Relaxed surfaces of PtNi2 (I4/mmm)

Miller indices refer to the conventional cell with roughly a = 2.7 Å, c = 10.4 Å. A slab's termination, or an adsorbate's site, needn't be the most stable one. Unless it was free, the lattice is the bulk crystal's, which may come from another functional.

A (103) slab (10 Ni and 5 Pt atoms, net moment 10 μB), relaxed in r2SCAN:
15
Lattice="2.6686 0 0 -1.3343 6.5461 0 0 0 22.7828" pbc="T T F"
Pt 1.334 4.854 7.128
Ni 1.334 0.496 7.249
Ni 0 2.552 7.206
Ni 0 1.003 9.24
Pt 1.334 3.267 9.318
Ni 0 5.493 9.28
Ni 1.334 5.931 11.289
Pt 1.334 1.65 11.391
Ni 0 3.916 11.494
Pt 1.334 0.033 13.465
Ni 0 2.298 13.543
Ni 1.334 4.354 13.503
Ni 1.334 2.805 15.534
Ni 0 0.749 15.577
Pt 0 4.993 15.655

A (103) slab with H2O added as an adsorbate (2 H, 30 Ni, 1 O and 15 Pt atoms, net moment 29.9 μB), relaxed in r2SCAN with the first 27 atoms held:
48
Lattice="-4.003 6.5461 0 -4.003 -6.5461 0 0 0 22.7828" pbc="T T F"
Pt -5.337 -1.692 5.878
Pt -2.669 -1.692 5.878
Pt -4.003 4.854 5.878
Ni -4.003 -3.994 5.956
Ni -6.672 0.496 5.999
Ni -4.003 0.496 5.999
Ni -1.334 0.496 5.999
Ni -5.337 2.552 5.956
Ni -2.669 2.552 5.956
Ni -4.003 -5.543 7.99
Ni -6.672 -1.053 8.03
Ni -4.003 -1.053 8.03
Ni -1.334 -1.053 8.03
Ni -5.337 1.003 7.99
Ni -2.669 1.003 7.99
Pt -5.337 -3.279 8.068
Pt -2.669 -3.279 8.068
Pt -4.003 3.267 8.068
Ni -5.337 -0.615 10.039
Ni -2.669 -0.615 10.039
Ni -4.003 5.931 10.039
Pt -6.672 1.65 10.141
Pt -4.003 1.65 10.141
Pt -1.334 1.65 10.141
Ni -4.003 -2.63 10.244
Ni -5.337 3.916 10.244
Ni -2.669 3.916 10.244
Ni -5.337 -2.19 12.238
Ni -2.668 -2.177 12.239
Pt -6.672 0.017 12.201
Pt -3.996 0.053 12.239
Pt -1.342 0.052 12.238
Ni -4.004 4.355 12.242
Ni -3.991 -4.242 12.278
Ni -5.35 2.302 12.279
Ni -2.668 2.295 12.31
Ni -3.965 -5.791 14.304
Ni -5.282 -3.734 14.255
Ni -2.67 -3.729 14.277
Ni -5.375 0.753 14.307
Ni -4.055 2.812 14.258
Pt -6.671 -1.568 14.397
Pt -4.006 -1.554 14.403
Pt -1.331 -1.554 14.401
Ni -2.668 0.77 14.429
O -2.689 0.774 16.536
H -3.341 0.069 16.676
H -1.838 0.36 16.74

A (103) slab with NH3 added as an adsorbate (3 H, 1 N, 30 Ni and 15 Pt atoms, net moment 29.9 μB), relaxed in r2SCAN with the first 27 atoms held:
49
Lattice="-4.003 6.5461 0 -4.003 -6.5461 0 0 0 22.7828" pbc="T T F"
Pt -5.337 -1.692 5.878
Pt -2.669 -1.692 5.878
Pt -4.003 4.854 5.878
Ni -4.003 -3.994 5.956
Ni -6.672 0.496 5.999
Ni -4.003 0.496 5.999
Ni -1.334 0.496 5.999
Ni -5.337 2.552 5.956
Ni -2.669 2.552 5.956
Ni -4.003 -5.543 7.99
Ni -6.672 -1.053 8.03
Ni -4.003 -1.053 8.03
Ni -1.334 -1.053 8.03
Ni -5.337 1.003 7.99
Ni -2.669 1.003 7.99
Pt -5.337 -3.279 8.068
Pt -2.669 -3.279 8.068
Pt -4.003 3.267 8.068
Ni -5.337 -0.615 10.039
Ni -2.669 -0.615 10.039
Ni -4.003 5.931 10.039
Pt -6.672 1.65 10.141
Pt -4.003 1.65 10.141
Pt -1.334 1.65 10.141
Ni -4.003 -2.63 10.244
Ni -5.337 3.916 10.244
Ni -2.669 3.916 10.244
Ni -5.343 -2.182 12.238
Ni -2.664 -2.183 12.237
Pt -4.004 0.017 12.2
Ni -4.003 4.379 12.238
Ni -4.004 -4.243 12.31
Pt -6.682 0.066 12.252
Pt -1.325 0.065 12.252
Ni -5.32 2.307 12.273
Ni -2.686 2.307 12.272
Ni -5.403 -3.733 14.242
Ni -2.606 -3.734 14.242
Ni -5.281 0.755 14.308
Ni -2.724 0.755 14.308
Ni -4.003 2.822 14.279
Pt -6.671 -1.554 14.402
Pt -4.004 -1.573 14.399
Pt -1.337 -1.556 14.401
Ni -4.006 -5.766 14.47
N -4.007 -5.621 16.487
H -4.024 -4.666 16.831
H -0.816 0.436 16.852
H -7.18 0.465 16.851
